Relaxed structures from a DFT study of Zn at the (11-24)[1-100] symmetric tilt grain boundary in hcp Ru

They can include metastable forms and reference structures, such as a clean host or a free molecule. Learned potentials proposed many of the starting structures, and made any amorphous part.

A slab (Ru119Zn, net moment 4.3 μB), relaxed in r2SCAN with the first 20 atoms held:
120
Lattice="4.6836 -6.8859 0 4.6836 6.8859 0 0 0 37.31" pbc="T T F"
Ru 4.282 -0.715 16.455
Ru 2.748 2.728 16.455
Ru 7.431 2.728 16.455
Ru 4.282 6.171 16.455
Ru 5.079 -5.176 17.073
Ru 1.951 -1.733 17.073
Ru 6.635 -1.733 17.073
Ru 5.079 1.71 17.073
Ru 4.288 -2.728 18.237
Ru 2.741 0.715 18.237
Ru 7.425 0.715 18.237
Ru 4.289 4.158 18.237
Ru 5.077 -5.18 19.399
Ru 1.953 -1.737 19.399
Ru 6.638 -1.737 19.399
Ru 5.076 1.706 19.399
Ru 4.279 -0.718 20.015
Ru 2.751 2.725 20.015
Ru 7.434 2.725 20.015
Ru 4.279 6.168 20.015
Zn 6.546 -0.72 5.617
Ru 4.27 -1.731 6.487
Ru 2.747 1.712 6.484
Ru 7.434 1.703 6.464
Ru 4.281 5.199 6.473
Ru 1.959 -2.768 7.249
Ru 6.659 -2.77 7.248
Ru 5.046 0.697 7.248
Ru 5.061 -6.2 7.272
Ru 4.329 -3.8 7.97
Ru 2.715 -0.37 7.977
Ru 4.308 3.09 7.975
Ru 7.427 -0.349 8.059
Ru 6.63 1.999 8.845
Ru 5.084 -1.444 8.853
Ru 1.947 2.006 8.858
Ru 5.092 5.451 8.862
Ru 4.304 -5.943 9.714
Ru 2.739 -2.517 9.687
Ru 7.415 -2.503 9.705
Ru 4.287 0.934 9.71
Ru 5.074 -3.572 10.535
Ru 1.96 -0.134 10.54
Ru 5.073 3.307 10.53
Ru 6.634 -0.134 10.555
Ru 4.296 -1.191 11.358
Ru 2.735 2.252 11.366
Ru 7.415 2.252 11.363
Ru 4.296 5.693 11.364
Ru 5.09 -5.692 12.218
Ru 1.944 -2.25 12.209
Ru 6.627 -2.249 12.217
Ru 5.086 1.198 12.214
Ru 4.302 -3.311 13.05
Ru 2.728 0.132 13.052
Ru 7.413 0.134 13.056
Ru 4.303 3.577 13.055
Ru 5.075 -0.922 13.898
Ru 1.955 2.52 13.898
Ru 6.638 2.522 13.898
Ru 5.076 5.963 13.896
Ru 4.259 -5.427 14.678
Ru 2.772 -1.986 14.677
Ru 7.454 -1.986 14.677
Ru 4.259 1.456 14.677
Ru 5.048 -3.056 15.61
Ru 1.982 0.385 15.611
Ru 6.665 0.386 15.611
Ru 5.048 3.829 15.611
Ru 5.047 -3.056 20.857
Ru 1.984 0.386 20.859
Ru 6.667 0.388 20.855
Ru 5.046 3.831 20.856
Ru 4.258 -5.437 21.796
Ru 2.772 -1.99 21.793
Ru 7.455 -1.992 21.796
Ru 4.261 1.451 21.797
Ru 5.075 -0.931 22.579
Ru 1.956 2.513 22.578
Ru 6.639 2.515 22.576
Ru 5.076 5.956 22.573
Ru 4.303 -3.316 23.421
Ru 2.728 0.13 23.426
Ru 7.408 0.127 23.427
Ru 4.303 3.569 23.424
Ru 5.083 -5.682 24.245
Ru 1.947 -2.244 24.245
Ru 6.628 -2.237 24.247
Ru 5.085 1.195 24.252
Ru 4.298 -1.2 25.114
Ru 2.733 2.25 25.113
Ru 7.421 2.248 25.107
Ru 4.292 5.69 25.104
Ru 5.076 -3.587 25.937
Ru 1.953 -0.127 25.932
Ru 5.08 3.305 25.926
Ru 6.638 -0.132 25.95
Ru 4.291 -5.963 26.77
Ru 2.722 -2.502 26.767
Ru 7.417 -2.506 26.778
Ru 4.304 0.926 26.769
Ru 5.085 -1.443 27.614
Ru 1.951 2.021 27.621
Ru 6.633 1.992 27.606
Ru 5.086 5.436 27.588
Ru 4.276 -3.847 28.431
Ru 2.74 -0.371 28.442
Ru 4.288 3.048 28.433
Ru 7.389 -0.37 28.515
Ru 5.049 -6.193 29.303
Ru 1.96 -2.73 29.321
Ru 6.661 -2.748 29.3
Ru 5.084 0.689 29.274
Ru 4.271 -1.761 30.032
Ru 7.381 1.795 30.034
Ru 4.35 5.173 29.979
Ru 2.737 1.76 30.081
Ru 5.101 -4.11 30.783
Ru 1.96 -0.638 30.808
Ru 5.078 2.753 30.789

A slab (Ru119Zn, net moment 4.9 μB), relaxed in r2SCAN with the first 20 atoms held:
120
Lattice="4.6836 -6.8859 0 4.6836 6.8859 0 0 0 37.31" pbc="T T F"
Ru 4.282 -0.715 16.455
Ru 2.748 2.728 16.455
Ru 7.431 2.728 16.455
Ru 4.282 6.171 16.455
Ru 5.079 -5.176 17.073
Ru 1.951 -1.733 17.073
Ru 6.635 -1.733 17.073
Ru 5.079 1.71 17.073
Ru 4.288 -2.728 18.237
Ru 2.741 0.715 18.237
Ru 7.425 0.715 18.237
Ru 4.289 4.158 18.237
Ru 5.077 -5.18 19.399
Ru 1.953 -1.737 19.399
Ru 6.638 -1.737 19.399
Ru 5.076 1.706 19.399
Ru 4.279 -0.718 20.015
Ru 2.751 2.725 20.015
Ru 7.434 2.725 20.015
Ru 4.279 6.168 20.015
Ru 4.287 -1.722 6.493
Ru 2.744 1.72 6.493
Ru 7.427 1.72 6.493
Ru 4.287 5.163 6.493
Ru 5.059 -6.206 7.266
Ru 1.97 -2.763 7.266
Ru 6.654 -2.763 7.266
Ru 5.059 0.68 7.266
Ru 4.314 -3.807 7.983
Ru 2.715 -0.365 7.982
Ru 7.399 -0.365 7.982
Ru 4.314 3.079 7.983
Ru 5.087 -1.439 8.863
Ru 1.944 2.005 8.863
Ru 6.628 2.005 8.864
Ru 5.087 5.447 8.863
Ru 4.294 -5.95 9.701
Ru 2.736 -2.508 9.701
Ru 7.42 -2.508 9.701
Ru 4.294 0.935 9.701
Ru 5.073 -3.574 10.542
Ru 1.957 -0.13 10.541
Ru 6.641 -0.13 10.542
Ru 5.073 3.312 10.542
Ru 4.295 -1.191 11.364
Ru 2.735 2.251 11.365
Ru 7.418 2.251 11.365
Ru 4.295 5.694 11.364
Ru 5.086 -5.691 12.215
Ru 1.944 -2.248 12.215
Ru 6.628 -2.248 12.215
Ru 5.086 1.194 12.215
Ru 4.302 -3.311 13.053
Ru 2.728 0.132 13.053
Ru 7.412 0.132 13.053
Ru 4.301 3.574 13.053
Ru 5.075 -0.923 13.898
Ru 1.955 2.52 13.898
Ru 6.639 2.52 13.898
Ru 5.075 5.963 13.898
Ru 4.259 -5.429 14.676
Ru 2.771 -1.987 14.677
Ru 7.455 -1.987 14.677
Ru 4.259 1.457 14.677
Ru 5.048 -3.056 15.612
Ru 1.982 0.387 15.612
Ru 6.666 0.386 15.612
Ru 5.048 3.83 15.612
Ru 5.047 -3.055 20.858
Ru 1.983 0.385 20.859
Ru 6.667 0.388 20.855
Ru 5.046 3.831 20.856
Ru 4.259 -5.436 21.795
Ru 2.773 -1.99 21.794
Ru 7.454 -1.992 21.796
Ru 4.261 1.45 21.797
Ru 5.075 -0.932 22.578
Ru 1.956 2.512 22.578
Ru 6.639 2.516 22.574
Ru 5.076 5.956 22.574
Ru 4.304 -3.316 23.426
Ru 2.728 0.129 23.427
Ru 7.409 0.13 23.424
Ru 4.304 3.571 23.421
Ru 5.086 -5.683 24.242
Ru 1.946 -2.246 24.249
Ru 6.63 -2.237 24.244
Ru 5.086 1.199 24.249
Ru 4.3 -1.198 25.117
Ru 2.735 2.248 25.111
Ru 7.418 2.247 25.108
Ru 4.294 5.689 25.106
Ru 5.078 -3.586 25.943
Ru 1.956 -0.131 25.935
Ru 6.632 -0.135 25.935
Ru 5.079 3.302 25.935
Ru 4.302 -5.958 26.763
Ru 2.728 -2.511 26.772
Ru 7.411 -2.508 26.782
Ru 4.299 0.927 26.762
Ru 5.086 -1.441 27.618
Ru 1.952 2.014 27.618
Ru 6.633 1.994 27.616
Ru 5.085 5.442 27.593
Ru 4.288 -3.839 28.444
Ru 7.425 -0.353 28.432
Ru 4.288 3.064 28.447
Ru 2.74 -0.377 28.454
Ru 5.055 -6.193 29.299
Ru 6.663 -2.767 29.322
Ru 1.956 -2.736 29.322
Ru 5.057 0.7 29.284
Ru 4.341 5.179 30.01
Ru 4.273 -1.755 30.051
Ru 2.729 1.742 30.07
Ru 7.391 1.793 30.062
Ru 5.09 -4.13 30.802
Ru 1.95 -0.644 30.821
Ru 5.081 2.772 30.813
Zn 6.588 -0.68 30.885

A slab (Ru119Zn, net moment 1.3 μB), relaxed in r2SCAN with the first 20 atoms held:
120
Lattice="4.6836 -6.8859 0 4.6836 6.8859 0 0 0 37.31" pbc="T T F"
Ru 4.282 -0.715 16.455
Ru 2.748 2.728 16.455
Ru 7.431 2.728 16.455
Ru 4.282 6.171 16.455
Ru 5.079 -5.176 17.073
Ru 1.951 -1.733 17.073
Ru 6.635 -1.733 17.073
Ru 5.079 1.71 17.073
Ru 4.288 -2.728 18.237
Ru 2.741 0.715 18.237
Ru 7.425 0.715 18.237
Ru 4.289 4.158 18.237
Ru 5.077 -5.18 19.399
Ru 1.953 -1.737 19.399
Ru 6.638 -1.737 19.399
Ru 5.076 1.706 19.399
Ru 4.279 -0.718 20.015
Ru 2.751 2.725 20.015
Ru 7.434 2.725 20.015
Ru 4.279 6.168 20.015
Zn 6.544 -0.723 5.618
Ru 4.268 -1.73 6.487
Ru 2.744 1.71 6.483
Ru 7.433 1.7 6.464
Ru 4.279 5.202 6.471
Ru 6.66 -2.77 7.249
Ru 5.046 0.7 7.245
Ru 5.062 -6.198 7.269
Ru 1.96 -2.77 7.25
Ru 4.329 -3.8 7.97
Ru 2.715 -0.372 7.978
Ru 4.307 3.091 7.978
Ru 7.427 -0.349 8.061
Ru 6.63 1.999 8.845
Ru 5.085 -1.444 8.852
Ru 1.948 2.005 8.856
Ru 5.092 5.451 8.862
Ru 4.304 -5.943 9.714
Ru 2.739 -2.517 9.687
Ru 7.415 -2.503 9.706
Ru 4.288 0.934 9.71
Ru 5.074 -3.572 10.535
Ru 1.96 -0.134 10.54
Ru 5.073 3.307 10.529
Ru 6.634 -0.134 10.556
Ru 4.297 -1.191 11.357
Ru 2.735 2.252 11.366
Ru 7.416 2.252 11.363
Ru 4.297 5.694 11.364
Ru 5.09 -5.692 12.218
Ru 1.944 -2.25 12.209
Ru 6.627 -2.249 12.217
Ru 5.086 1.198 12.214
Ru 4.302 -3.311 13.05
Ru 2.728 0.132 13.052
Ru 7.413 0.134 13.056
Ru 4.303 3.577 13.055
Ru 5.075 -0.922 13.898
Ru 1.955 2.52 13.898
Ru 6.638 2.522 13.898
Ru 5.076 5.963 13.896
Ru 4.259 -5.427 14.678
Ru 2.772 -1.986 14.677
Ru 7.454 -1.985 14.677
Ru 4.259 1.456 14.677
Ru 5.048 -3.056 15.61
Ru 1.982 0.385 15.611
Ru 6.665 0.386 15.611
Ru 5.048 3.829 15.611
Ru 5.047 -3.056 20.857
Ru 1.984 0.386 20.858
Ru 6.667 0.388 20.855
Ru 5.046 3.831 20.856
Ru 4.258 -5.437 21.796
Ru 2.772 -1.99 21.793
Ru 7.455 -1.993 21.796
Ru 4.262 1.451 21.798
Ru 5.075 -0.931 22.578
Ru 1.956 2.513 22.578
Ru 6.639 2.515 22.575
Ru 5.075 5.956 22.573
Ru 4.303 -3.316 23.422
Ru 2.727 0.13 23.425
Ru 7.408 0.127 23.427
Ru 4.303 3.569 23.424
Ru 5.083 -5.682 24.245
Ru 1.946 -2.244 24.244
Ru 6.628 -2.237 24.247
Ru 5.085 1.195 24.252
Ru 4.298 -1.2 25.114
Ru 2.733 2.25 25.113
Ru 7.421 2.248 25.107
Ru 4.292 5.69 25.105
Ru 5.076 -3.587 25.937
Ru 1.953 -0.127 25.931
Ru 6.638 -0.132 25.95
Ru 5.08 3.305 25.925
Ru 4.291 -5.963 26.769
Ru 2.722 -2.502 26.767
Ru 7.417 -2.507 26.777
Ru 4.304 0.926 26.769
Ru 5.085 -1.443 27.614
Ru 1.951 2.02 27.621
Ru 6.633 1.993 27.606
Ru 5.085 5.437 27.589
Ru 4.276 -3.847 28.431
Ru 2.741 -0.372 28.443
Ru 4.289 3.049 28.435
Ru 7.39 -0.369 28.515
Ru 5.047 -6.193 29.3
Ru 1.959 -2.729 29.317
Ru 6.661 -2.749 29.299
Ru 5.084 0.687 29.272
Ru 4.271 -1.761 30.032
Ru 7.382 1.795 30.035
Ru 4.35 5.173 29.98
Ru 2.736 1.761 30.084
Ru 5.1 -4.111 30.783
Ru 1.96 -0.634 30.808
Ru 5.074 2.752 30.791
